Relaxed surfaces of LiFeVO4 (Pnma)

Miller indices refer to the conventional cell with roughly a = 10.6 Å, b = 6.1 Å, c = 4.9 Å. A slab's termination, or an adsorbate's site, needn't be the most stable one. Unless it was free, the lattice is the bulk crystal's, which may come from another functional.

A (010) slab (8 Fe, 8 Li, 32 O and 8 V atoms), relaxed in RPBE:
56
Lattice="4.9418 0 0 0 10.3652 0 0 0 27.1641" pbc="T T F"
O 1.397 8.606 7.475
Li 0.211 10.205 7.461
O 0.939 3.158 7.558
O 1.641 0.624 8.653
O 0.87 5.818 8.734
O 3.959 9.231 8.714
V 0.29 4.152 8.775
V 2.208 9.352 8.795
O 3.496 4.019 8.867
Fe 2.274 2.518 9.041
Fe 0.242 7.601 8.998
Li 2.434 5.3 10.188
O 0.996 3.499 10.301
O 1.439 8.713 10.289
O 3.509 1.718 10.594
O 3.823 6.926 10.559
Li 0.056 10.165 10.658
O 1.086 1.042 11.998
V 2.833 0.974 12.025
Fe 4.876 2.774 11.981
O 3.9 4.554 12.032
V 4.542 6.169 11.991
O 1.344 6.258 11.971
Fe 2.544 7.925 12.03
O 3.506 9.72 12.02
O 3.554 1.72 13.443
O 3.846 6.92 13.422
Li 2.437 5.085 13.466
Li 4.907 0.097 13.696
O 1.083 3.462 13.719
O 1.375 8.627 13.74
O 1.429 0.628 15.13
V 0.362 4.209 15.137
O 1.035 5.827 15.142
Fe 0.073 7.623 15.132
Fe 2.405 2.408 15.181
O 3.556 4.141 15.164
O 3.815 9.29 15.19
V 2.072 9.379 15.171
Li 2.526 5.383 16.504
O 1.038 3.464 16.568
O 1.353 8.621 16.602
O 3.467 1.684 16.861
O 3.91 6.835 16.873
Li 4.905 10.247 16.974
Fe 4.745 2.664 18.121
Fe 2.714 7.946 18.163
O 1.025 1.163 18.295
V 2.761 1.03 18.387
V 4.679 6.196 18.367
O 1.489 6.316 18.448
O 3.341 9.729 18.428
O 4.113 4.559 18.509
O 3.41 2.024 19.603
Li 2.683 5.343 19.701
O 3.868 6.942 19.687

A (010) slab with H added as an adsorbate (8 Fe, 1 H, 8 Li, 32 O and 8 V atoms, net moment 0.8 μB), relaxed in RPBE with the first 39 atoms held:
57
Lattice="4.9418 0 0 0 10.3652 0 0 0 27.1641" pbc="T T F"
O 1.397 8.606 6.225
Li 0.211 10.205 6.211
O 0.939 3.158 6.308
O 1.641 0.624 7.403
V 0.29 4.152 7.525
O 0.87 5.818 7.484
O 3.959 9.231 7.464
V 2.208 9.352 7.545
O 3.496 4.019 7.617
Fe 0.242 7.601 7.748
Fe 2.274 2.518 7.791
Li 2.434 5.3 8.938
O 1.439 8.713 9.039
O 0.996 3.499 9.051
O 3.509 1.718 9.344
O 3.823 6.926 9.309
Li 0.056 10.165 9.408
O 1.086 1.042 10.748
Fe 4.876 2.774 10.731
V 4.542 6.169 10.741
O 1.344 6.258 10.721
V 2.833 0.974 10.775
O 3.9 4.554 10.782
Fe 2.544 7.925 10.78
O 3.506 9.72 10.77
O 3.554 1.72 12.193
Li 2.437 5.085 12.216
O 3.846 6.92 12.172
Li 4.907 0.097 12.446
O 1.083 3.462 12.469
O 1.375 8.627 12.49
O 1.429 0.628 13.88
Fe 2.405 2.408 13.931
O 3.556 4.141 13.914
V 0.362 4.209 13.887
O 1.035 5.827 13.892
Fe 0.073 7.623 13.882
O 3.815 9.29 13.94
V 2.072 9.379 13.921
Li 2.517 5.386 15.196
O 1.059 3.469 15.329
O 1.35 8.633 15.349
Li 4.915 10.292 15.609
O 3.496 1.63 15.653
O 3.832 6.786 15.71
Fe 4.801 2.655 16.83
Fe 2.656 7.881 16.897
O 1.05 1.134 17.061
V 2.78 0.989 17.176
V 4.585 6.212 17.251
O 1.33 6.496 17.267
O 3.303 9.712 17.282
O 4.203 4.498 17.44
O 3.396 2.016 18.447
O 3.785 7.11 18.737
Li 3.136 3.792 18.753
H 4.319 7.831 19.113

A (010) slab with H added as an adsorbate (8 Fe, 1 H, 8 Li, 32 O and 8 V atoms, net moment 0.9 μB), relaxed in RPBE with the first 39 atoms held:
57
Lattice="4.9418 0 0 0 10.3652 0 0 0 27.1641" pbc="T T F"
O 1.397 8.606 6.225
Li 0.211 10.205 6.211
O 0.939 3.158 6.308
O 1.641 0.624 7.403
V 0.29 4.152 7.525
O 0.87 5.818 7.484
O 3.959 9.231 7.464
V 2.208 9.352 7.545
O 3.496 4.019 7.617
Fe 0.242 7.601 7.748
Fe 2.274 2.518 7.791
Li 2.434 5.3 8.938
O 1.439 8.713 9.039
O 0.996 3.499 9.051
O 3.509 1.718 9.344
O 3.823 6.926 9.309
Li 0.056 10.165 9.408
O 1.086 1.042 10.748
Fe 4.876 2.774 10.731
V 4.542 6.169 10.741
O 1.344 6.258 10.721
V 2.833 0.974 10.775
O 3.9 4.554 10.782
Fe 2.544 7.925 10.78
O 3.506 9.72 10.77
O 3.554 1.72 12.193
Li 2.437 5.085 12.216
O 3.846 6.92 12.172
Li 4.907 0.097 12.446
O 1.083 3.462 12.469
O 1.375 8.627 12.49
O 1.429 0.628 13.88
Fe 2.405 2.408 13.931
O 3.556 4.141 13.914
V 0.362 4.209 13.887
O 1.035 5.827 13.892
Fe 0.073 7.623 13.882
O 3.815 9.29 13.94
V 2.072 9.379 13.921
Li 2.534 5.453 15.209
O 1.06 3.464 15.322
O 1.349 8.608 15.356
O 3.445 1.664 15.628
O 3.931 6.79 15.725
Li 4.87 10.217 15.691
Fe 4.775 2.672 16.801
Fe 2.652 7.939 16.909
O 0.998 1.11 17.017
V 2.723 1.008 17.133
V 4.756 6.181 17.199
O 1.551 6.315 17.246
O 3.309 9.727 17.193
O 4.285 4.495 17.42
O 3.28 2.051 18.401
Li 2.826 3.85 18.374
O 4.026 7.238 18.583
H 3.663 6.852 19.396

A (010) slab with H added as an adsorbate (8 Fe, 1 H, 8 Li, 32 O and 8 V atoms, net moment 3 μB), relaxed in RPBE with the first 39 atoms held:
57
Lattice="4.9418 0 0 0 10.3652 0 0 0 27.1641" pbc="T T F"
O 1.397 8.606 6.225
Li 0.211 10.205 6.211
O 0.939 3.158 6.308
O 1.641 0.624 7.403
V 0.29 4.152 7.525
O 0.87 5.818 7.484
O 3.959 9.231 7.464
V 2.208 9.352 7.545
O 3.496 4.019 7.617
Fe 0.242 7.601 7.748
Fe 2.274 2.518 7.791
Li 2.434 5.3 8.938
O 1.439 8.713 9.039
O 0.996 3.499 9.051
O 3.509 1.718 9.344
O 3.823 6.926 9.309
Li 0.056 10.165 9.408
O 1.086 1.042 10.748
Fe 4.876 2.774 10.731
V 4.542 6.169 10.741
O 1.344 6.258 10.721
V 2.833 0.974 10.775
O 3.9 4.554 10.782
Fe 2.544 7.925 10.78
O 3.506 9.72 10.77
O 3.554 1.72 12.193
Li 2.437 5.085 12.216
O 3.846 6.92 12.172
Li 4.907 0.097 12.446
O 1.083 3.462 12.469
O 1.375 8.627 12.49
O 1.429 0.628 13.88
Fe 2.405 2.408 13.931
O 3.556 4.141 13.914
V 0.362 4.209 13.887
O 1.035 5.827 13.892
Fe 0.073 7.623 13.882
O 3.815 9.29 13.94
V 2.072 9.379 13.921
O 1.034 3.405 15.325
Li 2.518 5.332 15.378
O 1.345 8.659 15.352
O 3.568 1.649 15.56
O 3.87 6.897 15.574
Li 0.014 10.352 15.599
O 1.106 1.208 16.948
Fe 0.032 2.795 16.916
Fe 2.622 7.921 16.905
O 3.981 4.497 16.972
V 4.601 6.171 17.047
O 1.389 6.353 17.023
V 2.841 1.065 17.053
O 3.3 9.768 17.175
H 0.9 3.46 17.962
O 3.603 2.14 18.222
Li 2.749 3.879 18.261
O 3.882 6.988 18.335

A (010) slab (8 Fe, 8 Li, 32 O and 8 V atoms), relaxed in RPBE with the first 39 atoms held:
56
Lattice="4.9418 0 0 0 10.3652 0 0 0 27.1641" pbc="T T F"
O 1.397 8.606 6.225
Li 0.211 10.205 6.211
O 0.939 3.158 6.308
O 1.641 0.624 7.403
V 0.29 4.152 7.525
O 0.87 5.818 7.484
O 3.959 9.231 7.464
V 2.208 9.352 7.545
O 3.496 4.019 7.617
Fe 0.242 7.601 7.748
Fe 2.274 2.518 7.791
Li 2.434 5.3 8.938
O 1.439 8.713 9.039
O 0.996 3.499 9.051
O 3.509 1.718 9.344
O 3.823 6.926 9.309
Li 0.056 10.165 9.408
O 1.086 1.042 10.748
Fe 4.876 2.774 10.731
V 4.542 6.169 10.741
O 1.344 6.258 10.721
V 2.833 0.974 10.775
O 3.9 4.554 10.782
Fe 2.544 7.925 10.78
O 3.506 9.72 10.77
O 3.554 1.72 12.193
Li 2.437 5.085 12.216
O 3.846 6.92 12.172
Li 4.907 0.097 12.446
O 1.083 3.462 12.469
O 1.375 8.627 12.49
O 1.429 0.628 13.88
Fe 2.405 2.408 13.931
O 3.556 4.141 13.914
V 0.362 4.209 13.887
O 1.035 5.827 13.892
Fe 0.073 7.623 13.882
O 3.815 9.29 13.94
V 2.072 9.379 13.921
O 1.062 3.446 15.308
Li 2.447 5.474 15.319
O 1.356 8.64 15.346
O 3.478 1.669 15.639
O 3.931 6.778 15.679
Li 4.906 10.185 15.716
Fe 4.815 2.648 16.816
O 1.05 1.124 17.048
Fe 2.722 7.892 16.985
O 1.493 6.372 17.102
V 2.78 1.008 17.151
V 4.705 6.189 17.195
O 3.34 9.731 17.196
O 4.296 4.48 17.424
O 3.393 2.03 18.417
O 4.016 7.076 18.459
Li 3.216 3.84 18.762
